Relaxed crystal structures

NbNi4P16 (C2/c), relaxed in r2SCAN+rVV10:
{"group": "C2/c", "cell": {"a": 19.685, "b": 5.693, "c": 11.168, "beta": 100.73}, "sites": [["Nb", "4e", 0, 0.1055, 0.25], ["Ni", "8f", 0.1073, 0.4049, 0.574], ["Ni", "8f", 0.2495, 0.0554, 0.1293], ["P", "8f", 0.0035, 0.2438, 0.6044], ["P", "8f", 0.0638, 0.2219, 0.0799], ["P", "8f", 0.0633, 0.4508, 0.3692], ["P", "8f", 0.1234, 0.0017, 0.8395], ["P", "8f", 0.1424, 0.0372, 0.5422], ["P", "8f", 0.142, 0.3694, 0.7811], ["P", "8f", 0.2125, 0.436, 0.0533], ["P", "8f", 0.2226, 0.1639, 0.3131]]}

Nb4NiP (P4/mcc), relaxed in r2SCAN+rVV10:
{"group": "P4/mcc", "cell": {"a": 6.125, "c": 4.954}, "sites": [["Nb", "8m", 0.1624, 0.6616, 0], ["Ni", "2a", 0, 0, 0.25], ["P", "2c", 0.5, 0.5, 0.25]]}

NbNiTe5 (Cmcm), relaxed in r2SCAN+rVV10:
{"group": "Cmcm", "cell": {"a": 3.684, "b": 13.391, "c": 15.11}, "sites": [["Nb", "4c", 0, 0.5109, 0.25], ["Ni", "4a", 0, 0, 0], ["Te", "4c", 0, 0.1707, 0.25], ["Te", "8f", 0, 0.8995, 0.1441], ["Te", "8f", 0, 0.6043, 0.0743]]}

NiNb4Te4 (Pbam), relaxed in r2SCAN+rVV10:
{"group": "Pbam", "cell": {"a": 10.635, "b": 18.317, "c": 4.78}, "sites": [["Ni", "4e", 0, 0, 0.25], ["Nb", "4g", 0.1058, 0.1111, 0], ["Nb", "4g", 0.8068, 0.062, 0], ["Nb", "4h", 0.212, 0.0348, 0.5], ["Nb", "4h", 0.9369, 0.1218, 0.5], ["Te", "4g", 0.3583, 0.0613, 0], ["Te", "4g", 0.8981, 0.2081, 0], ["Te", "4h", 0.1774, 0.188, 0.5], ["Te", "4h", 0.67, 0.105, 0.5]]}

Nb4PTe4 (Pbam), relaxed in r2SCAN+rVV10:
{"group": "Pbam", "cell": {"a": 10.549, "b": 18.378, "c": 4.843}, "sites": [["P", "4e", 0, 0, 0.2501], ["Nb", "4g", 0.1002, 0.1073, 0], ["Nb", "4g", 0.8122, 0.0581, 0], ["Nb", "4h", 0.2046, 0.0343, 0.5], ["Nb", "4h", 0.9369, 0.1163, 0.5], ["Te", "4g", 0.3569, 0.063, 0], ["Te", "4g", 0.8942, 0.2057, 0], ["Te", "4h", 0.1749, 0.1871, 0.5], ["Te", "4h", 0.6678, 0.102, 0.5]]}

NiNb8PTe8 (P21212), relaxed in r2SCAN+rVV10:
{"group": "P2_12_12", "cell": {"a": 10.629, "b": 18.313, "c": 4.79}, "sites": [["Ni", "2a", 0, 0, 0.2508], ["P", "2a", 0, 0, 0.7509], ["Nb", "4c", 0.105, 0.1098, 0.9992], ["Nb", "4c", 0.809, 0.0618, 1.0002], ["Nb", "4c", 0.2101, 0.0339, 0.5018], ["Nb", "4c", 0.9387, 0.1208, 0.5019], ["Te", "4c", 0.3572, 0.0603, 0.0082], ["Te", "4c", 0.8996, 0.2076, 0.009], ["Te", "4c", 0.1783, 0.187, 0.4929], ["Te", "4c", 0.672, 0.1053, 0.4929]]}

NiNb8PTe8 (P422), relaxed in r2SCAN+rVV10:
{"group": "P422", "cell": {"a": 10.479, "c": 4.797}, "sites": [["Ni", "1a", 0, 0, 0], ["P", "1b", 0, 0, 0.5], ["Nb", "8p", 0.0839, 0.204, 0.2509], ["Te", "8p", 0.3478, 0.1444, 0.2427]]}

Nb5Ni4P4 (I4/m), relaxed in r2SCAN+rVV10:
{"group": "I4/m", "cell": {"a": 9.906, "c": 3.503}, "sites": [["Nb", "2a", 0, 0, 0], ["Nb", "8h", 0.3052, 0.3689, 0], ["Ni", "8h", 0.4159, 0.1095, 0], ["P", "8h", 0.0551, 0.2607, 0]]}

NiNb8PTe8 (C2/m), relaxed in r2SCAN+rVV10:
{"group": "C2/m", "cell": {"a": 12.079, "b": 7.112, "c": 9.943, "beta": 89.27}, "sites": [["P", "2a", 0, 0, 0], ["Ni", "2b", 0, 0.5, 0], ["Nb", "4i", 0.1733, 0, 0.1265], ["Nb", "4i", 0.1801, 0.5, 0.1195], ["Nb", "8j", 0.4197, 0.248, 0.1379], ["Te", "4i", 0.3343, 0, 0.3291], ["Te", "4i", 0.3365, 0.5, 0.3287], ["Te", "8j", 0.0918, 0.2539, 0.3154]]}

NiNb8PTe8 (Pba2), relaxed in r2SCAN+rVV10:
{"group": "Pba2", "cell": {"a": 10.631, "b": 18.307, "c": 4.79}, "sites": [["Ni", "2a", 0, 0, 0.2511], ["P", "2a", 0, 0, 0.7508], ["Nb", "4c", 0.1049, 0.1099, 0.9996], ["Nb", "4c", 0.809, 0.0617, 0], ["Nb", "4c", 0.2101, 0.034, 0.502], ["Nb", "4c", 0.9386, 0.1208, 0.5015], ["Te", "4c", 0.3571, 0.0604, 0.0083], ["Te", "4c", 0.8995, 0.2077, 0.0083], ["Te", "4c", 0.178, 0.1871, 0.4937], ["Te", "4c", 0.672, 0.1053, 0.4928]]}
